Relaxed structures from a DFT study of gaseous ZnMe(NHtBu); name: (tert-butylamido)(methyl)zinc

They can include metastable forms and fragments. An ion may have rearranged or come apart. Learned potentials proposed many of the starting structures.

The neutral form of ZnMe(NHtBu) (5 C, 13 H, 1 N and 1 Zn atoms, singlet), relaxed in ωB97X-D3(BJ):
20
pbc="F F F"
Zn -1.971 0.21 0.149
C -3.612 0.982 -0.518
H -4.211 1.419 0.298
H -4.235 0.231 -1.029
H -3.398 1.787 -1.24
C 1.496 -1.654 -0.245
C 0.898 -0.316 0.222
C 0.769 0.629 -0.978
C 1.824 0.319 1.273
N -0.435 -0.523 0.781
H 2.508 -1.526 -0.664
H 0.851 -2.112 -1.012
H 1.567 -2.357 0.601
H 1.747 0.825 -1.446
H 0.112 0.19 -1.749
H 0.348 1.6 -0.664
H 1.417 1.287 1.605
H 2.841 0.48 0.879
H 1.903 -0.335 2.157
H -0.418 -1.137 1.581

The cation of ZnMe(NHtBu) (5 C, 13 H, 1 N and 1 Zn atoms, charge +1, doublet), relaxed in ωB97X-D3(BJ):
20
pbc="F F F"
Zn 0.526 -1.098 -1.638
C 0.037 -2.027 -3.236
H 0.614 -1.641 -4.09
H -1.035 -1.889 -3.439
H 0.243 -3.103 -3.126
C 0.168 -0.139 2.241
C 0.068 0.52 0.844
C -1.327 0.36 0.241
C 0.491 2.004 0.929
N 1.025 -0.152 -0.011
H -0.541 0.369 2.911
H 1.178 -0.032 2.665
H -0.096 -1.206 2.199
H -1.615 -0.703 0.175
H -1.385 0.822 -0.76
H -2.08 0.858 0.868
H -0.215 2.527 1.591
H 1.502 2.112 1.353
H 0.462 2.486 -0.059
H 1.981 -0.069 0.343

The anion of ZnMe(NHtBu) (5 C, 13 H, 1 N and 1 Zn atoms, charge -1, doublet), relaxed in ωB97X-D3(BJ):
20
pbc="F F F"
Zn 1.693 -1.399 -0.766
C 0.803 -2.197 -2.387
H 1.404 -3.005 -2.835
H 0.638 -1.423 -3.162
H -0.186 -2.619 -2.12
C -0.907 -0.364 1.517
C -0.048 0.588 0.654
C -0.746 0.791 -0.698
C 0.051 1.947 1.373
N 1.285 0.054 0.413
H -1.921 0.037 1.709
H -0.415 -0.542 2.488
H -1.005 -1.338 1.011
H -0.831 -0.166 -1.237
H -0.153 1.476 -1.326
H -1.76 1.211 -0.571
H -0.943 2.393 1.558
H 0.557 1.828 2.347
H 0.648 2.648 0.767
H 1.835 0.08 1.264
